Relaxed surfaces of CuHf2Zr2Au (P4/mmm)

Miller indices refer to the conventional cell with roughly a = 3.2 Å, c = 11.3 Å. A slab's termination, or an adsorbate's site, needn't be the most stable one. Unless it was free, the lattice is the bulk crystal's, which may come from another functional.

A (001) slab (2 Au, 2 Cu, 4 Hf and 4 Zr atoms), relaxed in r2SCAN:
12
Lattice="4.5593 0 0 0 4.5593 0 0 0 26.4382" pbc="T T F"
Au 2.28 0 7.705
Zr 0 0 9.464
Zr 2.28 2.28 9.464
Hf 0 2.28 11.498
Hf 2.28 0 11.583
Cu 0 0 13.219
Cu 2.28 2.28 13.219
Hf 2.28 0 14.941
Hf 0 2.28 14.855
Zr 0 0 16.974
Zr 2.28 2.28 16.974
Au 0 2.28 18.733

A (001) slab (1 Au, 1 Cu, 2 Hf and 2 Zr atoms), relaxed in r2SCAN with the first 2 atoms held:
6
Lattice="3.2239 0 0 0 3.2239 0 0 0 24.5033" pbc="T T F"
Hf 1.612 1.612 11.541
Cu 0 0 13.219
Au 1.612 1.612 7.662
Zr 0 0 9.417
Hf 1.612 1.612 14.873
Zr 0 0 16.887

A (103) slab (5 Au, 5 Cu, 10 Hf and 10 Zr atoms), relaxed in r2SCAN:
30
Lattice="3.2239 0 0 0 14.9791 0 0 0 25.1423" pbc="T T F"
Zr 0 2.978 7.532
Hf 1.612 0.29 7.638
Au 1.612 5.503 7.729
Zr 0 7.997 7.69
Hf 1.612 10.632 7.836
Cu 0 12.974 7.932
Au 1.612 3.21 9.896
Cu 0 10.764 10.04
Zr 0 0.796 10.148
Zr 0 5.827 10.123
Hf 1.612 13.132 10.072
Hf 1.612 8.472 10.251
Hf 1.612 11.04 12.43
Zr 0 3.768 12.481
Au 1.612 1.245 12.571
Cu 0 8.734 12.571
Hf 1.612 6.429 12.713
Zr 0 13.701 12.661
Hf 1.612 8.997 14.891
Zr 0 1.694 14.994
Zr 0 11.642 15.019
Hf 1.612 4.337 15.07
Cu 0 6.704 15.102
Au 1.612 14.259 15.246
Cu 0 4.495 17.21
Hf 1.612 6.836 17.306
Au 1.612 11.966 17.413
Hf 1.612 2.199 17.504
Zr 0 9.471 17.452
Zr 0 14.49 17.61

A (110) slab (5 Au, 5 Cu, 10 Hf and 10 Zr atoms), relaxed in r2SCAN:
30
Lattice="4.5593 0 0 0 11.4382 0 0 0 24.1186" pbc="T T F"
Zr 0 3.817 7.512
Zr 0 7.622 7.512
Au 2.28 5.719 7.577
Cu 0 0 7.696
Hf 2.28 1.592 7.664
Hf 2.28 9.847 7.664
Zr 2.28 3.793 9.744
Au 0 5.719 9.69
Zr 2.28 7.646 9.744
Hf 0 1.701 9.802
Hf 0 9.737 9.802
Cu 2.28 0 9.859
Cu 0 0 12.059
Hf 2.28 1.71 12.059
Zr 0 3.822 12.059
Au 2.28 5.719 12.059
Zr 0 7.616 12.059
Hf 2.28 9.728 12.059
Cu 2.28 0 14.26
Hf 0 1.701 14.317
Hf 0 9.737 14.317
Zr 2.28 3.793 14.375
Au 0 5.719 14.429
Zr 2.28 7.646 14.375
Cu 0 0 16.422
Hf 2.28 1.592 16.454
Au 2.28 5.719 16.542
Hf 2.28 9.847 16.454
Zr 0 3.817 16.607
Zr 0 7.622 16.607

A (102) slab (10 Au, 10 Cu, 20 Hf and 20 Zr atoms), relaxed in r2SCAN:
60
Lattice="3.2239 0 0 0 26.2607 0 0 0 29.0421" pbc="T T F"
Cu 0 0.262 7.818
Hf 1.612 10.887 8.296
Hf 1.612 24.157 8.298
Zr 0 8.315 8.464
Zr 0 21.544 8.504
Au 1.612 5.856 8.932
Au 1.612 19.083 8.979
Zr 0 3.292 9.148
Zr 0 16.541 9.254
Hf 1.612 13.876 9.796
Hf 1.612 0.727 9.854
Cu 0 11.582 10.38
Cu 0 24.613 10.508
Hf 1.612 9.258 10.914
Hf 1.612 22.403 10.959
Zr 0 6.636 11.236
Zr 0 19.79 11.284
Au 1.612 4.062 11.436
Au 1.612 17.215 11.554
Zr 0 1.782 12.233
Zr 0 14.875 12.193
Hf 1.612 12.25 12.566
Hf 1.612 25.409 12.639
Cu 0 10.004 13.072
Cu 0 23.164 13.096
Hf 1.612 7.708 13.674
Hf 1.612 20.855 13.721
Zr 0 5.062 13.947
Zr 0 18.213 14.017
Au 1.612 2.607 14.521
Au 1.612 15.738 14.521
Zr 0 13.263 15.025
Zr 0 0.153 15.095
Hf 1.612 10.62 15.321
Hf 1.612 23.768 15.368
Cu 0 8.311 15.946
Cu 0 21.472 15.97
Hf 1.612 6.067 16.403
Hf 1.612 19.225 16.476
Zr 0 3.432 16.809
Zr 0 16.6 16.849
Au 1.612 14.26 17.488
Au 1.612 1.153 17.606
Zr 0 11.685 17.758
Zr 0 24.839 17.806
Hf 1.612 9.073 18.083
Hf 1.612 22.217 18.129
Cu 0 6.862 18.534
Cu 0 19.893 18.663
Hf 1.612 4.488 19.188
Hf 1.612 17.6 19.246
Zr 0 14.935 19.788
Zr 0 1.923 19.894
Au 1.612 12.392 20.063
Au 1.612 25.62 20.11
Zr 0 9.931 20.538
Zr 0 23.161 20.578
Hf 1.612 7.318 20.745
Hf 1.612 20.589 20.746
Cu 0 4.953 21.224
